Relaxed structures: Pm-3n Nb3Au(111) on P63/mcm Mn5Ge3(0001)

1 cell of Nb3Au(111) on 1 of Mn5Ge3(0001), with [10-1] along [11-20]; the film is strained by −2.6% and −2.6% in the plane and +3.7% along its normal. The learned potential PET-MAD placed the film on the substrate, for up to three pairs of terminations. DFT then relaxed up to 6 Å on each side of the interface, with the rest of the substrate held and the rest of the film rigid, and the same atoms of each slab alone.

The interface (8 Au, 15 Ge, 25 Mn and 24 Nb atoms), relaxed in r2SCAN+rVV10:
72
Lattice="7.1657 0 0 -3.5829 6.2057 0 0 0 38.4" pbc="T T F"
Ge 2.829 0 7.336
Mn 5.436 0 7.336
Mn 0.865 1.498 7.336
Ge -1.415 2.45 7.336
Ge 2.168 3.755 7.336
Mn -2.718 4.708 7.336
Mn 3.583 2.069 8.581
Mn 0 4.137 8.581
Mn 1.729 0 9.827
Ge 4.336 0 9.827
Mn -0.865 1.498 9.827
Ge 1.415 2.45 9.827
Ge -2.168 3.755 9.827
Mn 2.718 4.708 9.827
Mn 3.583 2.069 11.072
Mn 0 4.137 11.072
Ge 2.829 0 12.317
Mn 5.436 0 12.317
Mn 0.865 1.498 12.317
Ge -1.415 2.45 12.317
Ge 2.168 3.755 12.317
Mn -2.718 4.708 12.317
Mn -0.001 4.14 13.55
Mn 3.582 2.067 13.559
Mn 1.737 0.006 14.815
Ge 4.335 0.002 14.818
Mn 6.292 1.504 14.827
Ge 1.413 2.452 14.807
Ge 4.995 3.758 14.806
Mn 2.715 4.702 14.828
Mn -0.005 4.133 16.03
Mn 3.582 2.079 16.109
Mn 5.428 0 17.312
Mn 0.853 1.501 17.281
Mn -2.725 4.72 17.272
Ge 2.853 0.022 17.361
Ge 5.709 2.476 17.384
Ge 2.162 3.718 17.376
Mn -0.009 4.145 18.487
Mn 3.573 2.046 18.927
Nb -0.687 1.509 19.796
Nb 2.583 4.813 19.81
Nb -1.922 5.998 19.786
Au -0.017 4.104 20.935
Nb 4.447 0.564 21.269
Nb 1.868 2.025 21.279
Nb 4.409 3.527 21.294
Au 3.578 6.176 22.16
Nb -0.951 2.532 22.961
Nb 1.82 4.077 22.965
Nb -0.9 5.714 22.957
Au 3.574 2.035 23.661
Nb 0.877 1.512 24.463
Nb 4.466 4.632 24.46
Nb 1.796 6.175 24.453
Au -0.012 4.109 25.246
Nb 2.688 0.505 25.996
Nb 5.338 2.041 25.99
Nb 2.686 3.573 25.99
Au 3.567 6.176 26.796
Nb 0.836 2.581 27.602
Nb -1.755 4.136 27.606
Nb 0.885 5.601 27.607
Au 3.573 2.041 28.214
Nb 1.819 0.071 29.093
Nb 6.154 1.502 29.094
Nb 2.742 4.537 29.094
Au -0.016 4.106 29.942
Nb 4.324 0.498 30.531
Nb 1.862 2.158 30.533
Nb 4.527 3.447 30.537
Au 3.569 6.17 31.224

The strained slab of Pm-3n Nb3Au(111) alone (8 Au and 24 Nb atoms), relaxed in r2SCAN+rVV10:
32
Lattice="7.1657 0 0 -3.5829 6.2057 0 0 0 25.6" pbc="T T F"
Nb -0.607 1.223 7.202
Nb 2.651 4.593 7.201
Nb -1.9 5.725 7.204
Au 0.051 3.849 7.676
Nb 4.567 0.255 8.522
Nb 1.839 1.729 8.515
Nb 4.48 3.351 8.52
Au 3.63 5.916 9.497
Nb -0.827 2.333 10.033
Nb 1.796 3.85 10.043
Nb -0.829 5.36 10.034
Au 3.626 1.779 10.844
Nb 0.936 1.269 11.677
Nb 4.534 4.362 11.675
Nb 1.827 5.911 11.67
Au 0.045 3.847 12.427
Nb 2.745 0.243 13.177
Nb 5.395 1.78 13.172
Nb 2.743 3.312 13.171
Au 3.624 5.915 13.977
Nb 0.893 2.319 14.783
Nb -1.698 3.875 14.787
Nb 0.942 5.34 14.788
Au 3.63 1.779 15.395
Nb 6.211 1.241 16.275
Nb 2.799 4.276 16.275
Nb -1.707 6.016 16.275
Au 0.041 3.845 17.124
Nb 4.381 0.237 17.712
Nb 1.919 1.896 17.715
Nb 4.584 3.185 17.718
Au 3.626 5.908 18.405

The interface (8 Au, 15 Ge, 25 Mn and 24 Nb atoms), relaxed in r2SCAN+rVV10:
72
Lattice="7.1657 0 0 -3.5829 6.2057 0 0 0 38.4" pbc="T T F"
Ge 2.829 0 7.57
Mn 5.436 0 7.57
Mn 0.865 1.498 7.57
Ge -1.415 2.45 7.57
Ge 2.168 3.755 7.57
Mn -2.718 4.708 7.57
Mn 3.583 2.069 8.815
Mn 0 4.137 8.815
Mn 1.729 0 10.06
Ge 4.336 0 10.06
Mn -0.865 1.498 10.06
Ge 1.415 2.45 10.06
Ge -2.168 3.755 10.06
Mn 2.718 4.708 10.06
Mn 3.583 2.069 11.305
Mn 0 4.137 11.305
Ge 2.829 0 12.551
Mn 5.436 0 12.551
Mn 0.865 1.498 12.551
Ge -1.415 2.45 12.551
Ge 2.168 3.755 12.551
Mn -2.718 4.708 12.551
Mn 3.567 2.062 13.796
Mn 0.012 4.15 13.794
Mn 1.716 0.021 14.983
Ge 4.987 3.765 14.982
Mn 2.697 4.721 15.037
Ge 4.324 0.012 15.093
Mn -0.864 1.501 15.086
Ge 1.41 2.465 15.075
Mn 3.601 2.122 16.309
Mn -0.056 4.115 16.308
Mn 4.386 4.799 17.307
Ge 2.777 0.027 17.459
Mn 0.853 1.62 17.631
Ge 5.692 2.503 17.642
Ge 2.149 3.745 17.631
Mn 5.418 0.003 17.759
Mn 3.569 1.805 18.884
Mn -0.134 4.297 18.884
Au 4.53 3.979 19.81
Nb 1.769 0.365 20.137
Nb -0.746 1.688 20.171
Nb 1.727 3.313 20.292
Au 0.89 5.99 20.827
Nb 3.571 2.315 21.846
Nb -0.809 3.833 21.84
Nb 3.589 5.492 21.843
Au 0.941 1.784 22.567
Nb 5.379 1.243 23.277
Nb 1.772 4.438 23.291
Nb -0.827 5.937 23.272
Au 4.499 3.882 24.081
Nb 0.025 0.293 24.902
Nb 2.681 1.796 24.886
Nb 0.05 3.326 24.88
Au 0.919 5.945 25.659
Nb 5.386 2.33 26.393
Nb 2.72 3.884 26.4
Nb -1.769 5.411 26.394
Au 0.916 1.805 27.205
Nb 3.595 1.233 28.026
Nb 0.078 4.417 28.029
Nb 2.66 5.981 28.031
Au 4.505 3.875 28.582
Nb 1.72 0.238 29.558
Nb -0.85 1.897 29.56
Nb 1.883 3.294 29.558
Au 0.916 5.943 30.391
Nb 3.797 2.371 30.884
Nb -1.014 4.024 30.886
Nb 3.546 5.24 30.879

The strained slab of Pm-3n Nb3Au(111) alone (8 Au and 24 Nb atoms), relaxed in r2SCAN+rVV10:
32
Lattice="7.1657 0 0 -3.5829 6.2057 0 0 0 25.6" pbc="T T F"
Au 4.685 3.846 7.181
Nb 2.079 0.412 7.899
Nb -0.562 1.621 7.9
Nb 1.809 3.303 7.903
Au 1.107 5.915 8.462
Nb 3.732 2.288 9.307
Nb -0.647 3.797 9.299
Nb 3.817 5.457 9.298
Au 1.107 1.778 10.19
Nb 5.569 1.224 10.796
Nb 1.976 4.398 10.802
Nb -0.645 5.923 10.795
Au 4.688 3.85 11.591
Nb 0.212 0.243 12.426
Nb 2.886 1.778 12.425
Nb 0.217 3.324 12.418
Au 1.107 5.92 13.179
Nb 5.574 2.306 13.914
Nb 2.908 3.859 13.92
Nb -1.581 5.387 13.914
Au 1.104 1.78 14.726
Nb 3.783 1.209 15.546
Nb 0.266 4.392 15.549
Nb 2.847 5.957 15.551
Au 4.693 3.851 16.102
Nb 1.908 0.213 17.079
Nb -0.662 1.873 17.08
Nb 2.07 3.269 17.078
Au 1.103 5.918 17.911
Nb 3.985 2.346 18.405
Nb -0.826 4 18.406
Nb 3.734 5.216 18.399

The interface (8 Au, 15 Ge, 25 Mn and 24 Nb atoms), relaxed in r2SCAN+rVV10:
72
Lattice="7.1657 0 0 -3.5829 6.2057 0 0 0 38.4" pbc="T T F"
Mn 3.583 2.069 7.097
Mn 0 4.137 7.097
Ge 2.829 0 8.342
Mn 5.436 0 8.342
Mn 0.865 1.498 8.342
Ge -1.415 2.45 8.342
Ge 2.168 3.755 8.342
Mn -2.718 4.708 8.342
Mn 3.583 2.069 9.587
Mn 0 4.137 9.587
Mn 1.729 0 10.832
Ge 4.336 0 10.832
Mn -0.865 1.498 10.832
Ge 1.415 2.45 10.832
Ge -2.168 3.755 10.832
Mn 2.718 4.708 10.832
Mn 3.583 2.069 12.077
Mn 0 4.137 12.077
Ge 2.829 0 13.323
Mn 5.436 0 13.323
Mn 0.865 1.498 13.323
Ge -1.415 2.45 13.323
Ge 2.168 3.755 13.323
Mn -2.718 4.708 13.323
Mn 3.571 2.073 14.589
Mn 0.012 4.141 14.597
Mn 1.684 0.02 15.695
Mn 2.734 4.743 15.685
Ge 4.311 0.015 15.844
Mn -0.863 1.501 15.788
Ge -2.157 3.753 15.785
Ge 1.404 2.478 15.877
Mn 3.544 1.99 17.156
Mn -0.057 4.287 17.194
Mn -2.642 4.825 18.025
Ge 2.257 3.909 18.11
Mn 5.196 0.143 18.324
Mn 0.859 1.494 18.361
Ge -1.454 2.594 18.372
Ge -0.934 6.143 19.279
Nb 3.449 2.436 19.936
Nb 0.5 3.929 19.974
Nb 3.254 5.513 20.152
Au 6.036 1.856 20.842
Nb 1.576 1.345 21.502
Nb -2.008 4.538 21.465
Nb 0.591 6.032 21.523
Au 2.417 3.911 22.287
Nb 6.927 0.363 23.128
Nb 4.264 1.862 23.083
Nb -0.313 3.414 23.105
Au -1.152 6.023 23.83
Nb 1.541 2.425 24.64
Nb 4.177 3.954 24.61
Nb 1.537 5.467 24.624
Au 6.008 1.883 25.42
Nb 3.31 1.344 26.165
Nb -0.273 4.487 26.164
Nb -2.929 6.022 26.17
Au 2.422 3.948 26.97
Nb 5.16 0.359 27.78
Nb 0.583 1.913 27.781
Nb 5.109 3.381 27.776
Au -1.156 6.021 28.388
Nb 3.251 2.319 29.268
Nb 0.59 4.053 29.268
Nb 3.427 5.486 29.268
Au 6.004 1.88 30.117
Nb 1.466 1.237 30.705
Nb -1.91 4.481 30.707
Nb 0.539 6.144 30.711
Au 2.417 3.953 31.398
